Relaxed structures from a DFT study of self-trapped holes (a peroxide at charge +2) in amorphous In-Ga-Zn oxide (In:Ga:Zn = 1:3:6)

They can include metastable forms and reference structures, such as a clean host or a free molecule. Learned potentials proposed many of the starting structures, and made any amorphous part.

A periodic cell (Ga21In7O84Zn42, charge +2), relaxed in r2SCAN:
154
Lattice="12.4301 0 0 0 12.4301 0 0 0 12.4301" pbc="T T T"
Ga 8.252 9.529 0.144
O 0.516 4.398 0.298
Zn 5.632 11.435 0.315
Zn 3.349 1.452 0.399
Zn 6.294 6.838 0.404
Ga 3.652 8.8 0.373
Zn 5.18 4.08 0.845
O 3.514 5.142 0.886
O 7.567 11.079 0.893
O 5.071 9.762 1.061
Ga 8.822 12.407 1.148
Zn 11.361 3.436 1.163
Zn 11.318 8.861 1.258
O 4.447 0.187 1.392
Ga 1.96 4.279 1.404
O 11.265 6.5 1.465
O 9.43 9.017 1.492
O 0.632 9.973 1.645
O 2.395 2.53 1.716
Zn 9.345 5.84 1.683
O 2.713 8.118 1.784
O 10.63 12.148 1.803
O 9.616 3.893 2.059
O 5.747 6.288 2.128
O 7.891 1.126 2.191
Zn 5.98 0.995 2.276
O 5.87 3.004 2.275
Zn 7.912 3.071 2.534
Zn 0.015 11.614 2.564
In 3.643 6.44 2.724
O 11.552 7.393 2.653
O 12.275 2.911 2.849
O 1.794 5.323 2.925
Zn 5.15 9.487 2.922
Ga 1.827 9.257 3.064
Zn 3.556 12.162 3.116
O 1.648 0.154 3.19
Ga 1.38 1.984 3.193
O 8.415 6.637 3.248
In 9.034 8.767 3.521
Ga 6.465 7.146 3.561
O 3.39 10.279 3.634
Zn 10.107 0.035 3.711
Zn 10.597 3.277 3.692
Zn 0.449 6.479 3.69
O 6.974 9.008 3.832
O 4.632 7.833 3.964
O 5.005 0.763 4.08
In 5.128 3.117 4.231
O 0.537 10.304 4.187
O 1.752 7.832 4.341
O 7.331 3.69 4.418
O 9.661 1.764 4.46
O 4.182 4.963 4.453
O 9.72 10.687 4.512
O 11.933 0.388 4.56
O 2.446 2.648 4.572
Zn 2.273 4.53 4.716
O 10.407 4.653 5.046
In 8.424 5.403 5.068
Zn 3.678 9.087 5.211
Ga 0.956 11.899 5.17
Zn 8.034 2.178 5.427
O 6.677 6.635 5.356
O 9.871 8.12 5.387
In 11.408 9.571 5.396
O 0.721 5.383 5.514
O 7.419 0.349 5.712
Ga 5.621 0.483 5.836
Zn 10.979 1.416 5.856
Zn 6.97 8.546 5.886
Zn 4.975 5.889 5.998
Zn 8.626 11.35 6.086
O 2.265 0.218 6.187
O 5.148 2.278 6.229
Ga 11.761 4.433 6.25
Zn 1.483 7.124 6.211
Zn 2.649 2.066 6.393
O 5.207 8.972 6.543
O 12.255 8.069 6.737
O 12.364 10.987 6.718
O 12.018 2.694 6.845
O 2.624 9.602 6.825
O 3.264 6.451 6.911
O 9.963 0.238 7.143
O 8.67 5.913 7.092
O 7.82 9.876 7.103
In 10.387 7.136 7.237
O 8.234 2.8 7.257
O 5.052 11.918 7.287
Zn 3.099 11.44 7.415
O 3.163 3.465 7.626
O 5.651 4.977 7.635
Zn 3.903 8.192 7.682
Zn 0.898 9.502 7.672
Ga 5.104 3.252 7.811
Zn 5.96 10.233 7.838
O 11.154 5.181 7.863
Ga 11.313 11.735 8.083
Ga 8.724 1.298 8.163
Zn 9.171 4.219 8.176
Ga 2.913 5.204 8.298
Zn 7.086 6.072 8.375
Ga 11.824 2.255 8.665
O 1.343 6.203 8.73
O 10.491 10.31 8.777
O 12.388 0.533 8.95
O 7.571 0.178 8.957
In 8.557 9.306 9.009
O 6.857 7.872 9.054
Zn 5.328 0.063 9.245
O 10.021 2.338 9.194
O 9.97 7.761 9.218
O 5.24 2.175 9.331
Ga 12.316 5.237 9.346
O 3.13 11.896 9.321
O 3.455 8.245 9.471
O 0.769 9.136 9.509
O 0.39 3.486 9.563
O 8.31 5.144 9.675
O 5.512 10.149 9.791
Ga 1.765 7.664 9.944
O 3.548 4.831 9.962
Zn 3.485 10.148 10.03
Zn 11.311 9.081 10.064
Zn 1.54 0.172 10.224
Zn 3.539 2.97 10.371
Ga 5.89 8.452 10.527
Zn 9.637 6.409 10.617
O 11.503 5.987 10.74
Zn 7.992 11.933 10.704
O 8.713 10.152 10.887
Ga 6.147 1.988 11.056
Zn 9.608 2.205 11.137
O 6.09 0.141 11.188
O 2.212 1.784 11.175
Ga 7.664 4.67 11.348
O 7.758 2.812 11.355
Zn 0.649 2.906 11.427
Zn 3.587 5.968 11.504
O 1.831 6.957 11.601
O 4.658 7.633 11.736
O 0.433 11.807 11.66
O 9.367 0.367 11.844
O 2.654 9.952 11.788
O 6.017 5.155 11.879
O 7.182 8.225 11.909
O 11.92 8.902 11.88
O 4.721 2.621 11.993
O 11.334 2.231 12.059
Ga 0.873 10.109 12.172
Zn 11.332 0.262 12.287
O 8.838 5.755 12.268
Zn 0.137 6.369 12.309

A periodic cell (Ga21In7O84Zn42, charge +2), relaxed in HSE06:
154
Lattice="12.4301 0 0 0 12.4301 0 0 0 12.4301" pbc="T T T"
Ga 8.247 9.53 0.149
O 0.55 4.372 0.302
Zn 5.631 11.446 0.33
Zn 3.357 1.465 0.435
Zn 6.279 6.824 0.391
Ga 3.659 8.802 0.366
Zn 5.191 4.07 0.84
O 3.524 5.129 0.884
O 7.565 11.078 0.889
Zn 11.359 3.425 1.135
O 5.066 9.764 1.06
Ga 8.819 12.399 1.141
Zn 11.313 8.856 1.254
O 4.464 0.193 1.42
Ga 1.981 4.259 1.419
O 11.276 6.488 1.45
O 9.425 9.03 1.507
Zn 9.349 5.849 1.665
O 0.64 9.968 1.656
O 2.413 2.525 1.782
O 2.74 8.125 1.789
O 10.621 12.135 1.8
O 9.623 3.907 2.032
O 5.745 6.307 2.133
O 7.898 1.111 2.194
Zn 5.979 1.015 2.321
O 5.91 3.024 2.286
Zn 7.947 3.055 2.506
O 11.591 7.358 2.593
Zn 0.012 11.604 2.576
In 3.656 6.442 2.71
O 12.234 2.87 2.798
O 1.828 5.329 2.92
Zn 5.128 9.474 2.919
Ga 1.837 9.259 3.063
Zn 3.555 12.185 3.142
O 1.641 0.146 3.205
Ga 1.325 1.967 3.211
O 8.417 6.653 3.243
In 9.013 8.786 3.525
Ga 6.467 7.147 3.568
O 3.392 10.285 3.642
Zn 10.096 0.034 3.706
Zn 10.588 3.29 3.671
Zn 0.472 6.477 3.683
O 6.966 9.003 3.841
O 4.628 7.819 3.973
O 4.987 0.82 4.112
O 0.53 10.291 4.195
In 5.28 3.177 4.263
O 1.753 7.844 4.337
O 7.414 3.713 4.403
O 9.681 1.768 4.456
O 4.203 4.927 4.459
O 9.711 10.678 4.514
O 11.922 0.364 4.553
O 2.173 2.652 4.684
Zn 2.296 4.519 4.697
O 10.425 4.65 5.044
In 8.461 5.436 5.053
Zn 3.67 9.086 5.215
Ga 0.938 11.881 5.172
Zn 8.065 2.176 5.436
O 6.682 6.627 5.354
O 9.888 8.113 5.362
In 11.4 9.565 5.383
O 0.727 5.392 5.499
O 7.422 0.342 5.68
Zn 10.992 1.414 5.849
Ga 5.634 0.529 5.853
Zn 6.944 8.55 5.89
Zn 4.97 5.892 6.003
Zn 8.619 11.352 6.093
O 2.187 0.219 6.239
O 5.332 2.349 6.226
Ga 11.786 4.426 6.232
Zn 1.478 7.115 6.199
Zn 2.346 2.098 6.482
O 5.197 8.986 6.557
O 12.245 8.063 6.719
O 12.328 10.962 6.715
O 12.067 2.686 6.842
O 2.619 9.608 6.833
O 3.261 6.455 6.913
O 9.977 0.245 7.144
O 8.683 5.934 7.074
O 7.82 9.874 7.116
O 8.321 2.805 7.24
In 10.399 7.136 7.224
O 5.046 11.951 7.284
Zn 3.101 11.451 7.405
O 3.147 3.463 7.604
O 5.615 4.991 7.663
Zn 3.889 8.197 7.686
Zn 0.885 9.49 7.656
Ga 5.076 3.256 7.803
O 11.168 5.176 7.839
Zn 5.962 10.266 7.831
Ga 11.31 11.73 8.083
Ga 8.753 1.31 8.169
Zn 9.196 4.242 8.155
Ga 2.924 5.205 8.297
Zn 7.086 6.066 8.373
Ga 11.832 2.241 8.663
O 1.347 6.189 8.726
O 10.47 10.339 8.811
O 12.404 0.522 8.934
O 7.583 0.228 8.966
In 8.565 9.291 9.006
O 6.882 7.865 9.074
O 10.048 2.326 9.199
O 9.987 7.765 9.195
Zn 5.235 0.072 9.271
O 5.214 2.186 9.332
Ga 12.325 5.22 9.324
O 3.136 11.884 9.328
O 0.4 3.474 9.549
O 3.433 8.232 9.47
O 0.759 9.12 9.492
O 8.318 5.137 9.66
O 5.5 10.131 9.779
Ga 1.75 7.656 9.938
O 3.53 4.826 9.965
Zn 3.478 10.126 10.035
Zn 11.315 9.1 10.062
Zn 1.548 0.172 10.244
Zn 3.553 2.972 10.398
Ga 5.91 8.458 10.532
Zn 9.649 6.397 10.594
O 11.507 5.952 10.72
Zn 7.979 11.926 10.688
O 8.67 10.136 10.878
Ga 6.153 1.98 11.036
Zn 9.602 2.184 11.126
O 6.071 0.139 11.175
O 2.222 1.783 11.199
O 7.756 2.813 11.335
Ga 7.674 4.669 11.334
Zn 0.648 2.899 11.416
Zn 3.572 5.975 11.503
O 1.817 6.954 11.593
O 4.657 7.637 11.722
O 0.438 11.81 11.676
O 9.358 0.356 11.843
O 2.646 9.944 11.792
O 6.034 5.143 11.878
O 7.168 8.233 11.933
O 11.908 8.938 11.882
O 11.333 2.221 12.038
O 4.74 2.605 12.003
O 8.837 5.761 12.248
Ga 0.872 10.116 12.189
Zn 11.324 0.258 12.293
Zn 0.142 6.319 12.292

A periodic cell (Ga21In7O84Zn42, charge +1, net moment 1 μB), relaxed in HSE06:
154
Lattice="12.4301 0 0 0 12.4301 0 0 0 12.4301" pbc="T T T"
Ga 8.184 9.523 0.145
O 0.488 4.448 0.289
Ga 3.662 8.796 0.34
Zn 5.63 11.466 0.325
Zn 6.225 6.847 0.418
Zn 3.333 1.496 0.454
Zn 5.135 4.094 0.863
O 3.498 5.211 0.893
O 7.547 11.083 0.927
O 5.073 9.764 1.026
Zn 11.347 3.416 1.147
Ga 8.819 12.388 1.171
O 4.489 0.232 1.396
Ga 1.931 4.364 1.403
Zn 11.29 8.759 1.357
O 9.362 8.937 1.409
O 11.492 6.53 1.566
O 2.432 2.658 1.734
Zn 9.432 5.878 1.688
O 0.663 9.938 1.69
O 2.761 8.157 1.788
O 10.631 12.122 1.807
O 9.649 3.933 2.072
O 7.904 1.152 2.175
O 5.713 6.349 2.162
Zn 5.991 1.042 2.311
O 5.897 3.054 2.291
Zn 7.946 3.091 2.51
Zn 0.089 11.601 2.595
O 1.691 0.214 2.773
O 12.255 2.902 2.798
In 3.614 6.481 2.766
O 1.696 5.415 2.913
Zn 5.194 9.471 2.886
Ga 1.351 1.962 3.124
Ga 1.897 9.314 3.092
Zn 3.544 12.214 3.108
Zn 0.272 6.778 3.171
O 8.437 6.594 3.257
O 11.241 8.2 3.311
In 9.082 8.705 3.478
Ga 6.472 7.157 3.595
O 3.471 10.319 3.639
Zn 10.199 0.011 3.717
Zn 10.627 3.308 3.709
O 7.016 8.984 3.809
O 4.619 7.857 4.003
O 4.994 0.823 4.104
O 1.636 7.788 4.191
O 0.657 10.357 4.246
In 5.227 3.173 4.26
O 7.413 3.687 4.406
O 4.149 4.938 4.424
O 12.058 0.421 4.548
O 9.735 1.747 4.453
O 9.78 10.668 4.497
O 2.282 2.592 4.586
Zn 2.204 4.485 4.599
O 10.488 4.688 5.071
In 8.46 5.404 5.075
Zn 3.853 9.23 5.248
In 11.414 9.357 5.164
Zn 8.084 2.141 5.403
O 6.685 6.605 5.359
Ga 0.828 11.792 5.411
O 9.526 8.205 5.622
O 7.443 0.315 5.668
Ga 5.656 0.531 5.841
Zn 11.01 1.383 5.864
O 0.942 5.144 5.868
Zn 7.171 8.518 5.936
Zn 4.951 5.903 5.977
Zn 1.459 7.008 5.992
Zn 8.678 11.318 6.041
O 5.359 2.35 6.221
O 2.124 0.238 6.304
Ga 11.805 4.396 6.306
Zn 2.254 2.142 6.433
O 12.206 7.959 6.578
O 5.317 8.962 6.559
O 12.235 10.833 6.73
O 2.651 9.645 6.796
O 12.068 2.632 6.882
O 3.264 6.486 6.885
O 8.645 5.847 7.106
O 10.004 0.201 7.155
O 8.402 2.767 7.203
In 10.336 7.11 7.238
O 7.833 9.967 7.182
O 5.041 11.962 7.271
Zn 3.099 11.482 7.44
Zn 0.883 9.347 7.548
O 3.127 3.437 7.592
O 5.593 4.979 7.642
Zn 3.924 8.197 7.638
Ga 5.042 3.25 7.792
Zn 5.98 10.285 7.829
O 11.122 5.152 7.885
Ga 11.309 11.668 8.125
Ga 8.771 1.275 8.157
Zn 9.181 4.208 8.192
Ga 2.879 5.197 8.226
Zn 7.059 6.038 8.382
Ga 11.829 2.196 8.697
O 1.339 6.172 8.739
O 12.423 0.481 8.932
O 7.553 0.268 8.977
In 8.58 9.316 9.02
O 10.462 10.392 9.011
O 6.894 7.852 9.056
O 10.044 2.273 9.232
O 9.98 7.773 9.205
Zn 5.265 0.094 9.262
O 5.201 2.2 9.334
Ga 12.317 5.213 9.329
O 3.439 8.259 9.42
O 0.725 9.052 9.405
O 3.147 11.9 9.355
O 0.367 3.462 9.577
O 8.3 5.123 9.695
O 5.501 10.135 9.776
O 3.511 4.827 9.915
Ga 1.775 7.648 9.893
Zn 3.491 10.131 10.03
Zn 11.345 9.059 10.116
Zn 1.538 0.147 10.272
Zn 3.516 2.976 10.379
Ga 5.922 8.454 10.506
Zn 9.635 6.399 10.588
O 11.504 5.993 10.704
Zn 7.958 11.964 10.697
O 8.531 10.155 10.879
Ga 6.129 2.015 11.05
O 6.057 0.173 11.181
O 2.192 1.785 11.206
Zn 9.59 2.161 11.152
O 7.749 2.815 11.375
Zn 0.634 2.916 11.445
Ga 7.695 4.675 11.392
Zn 3.578 5.966 11.463
O 1.849 6.978 11.564
O 4.648 7.636 11.685
O 0.401 11.745 11.662
O 2.628 9.929 11.775
O 9.354 0.34 11.866
O 6.051 5.147 11.927
O 7.156 8.188 11.911
O 4.706 2.648 11.993
O 11.939 8.836 11.952
O 11.333 2.204 12.065
Zn 0.142 6.431 12.235
Ga 0.867 10.08 12.248
Zn 11.326 0.232 12.323
O 8.917 5.731 12.276
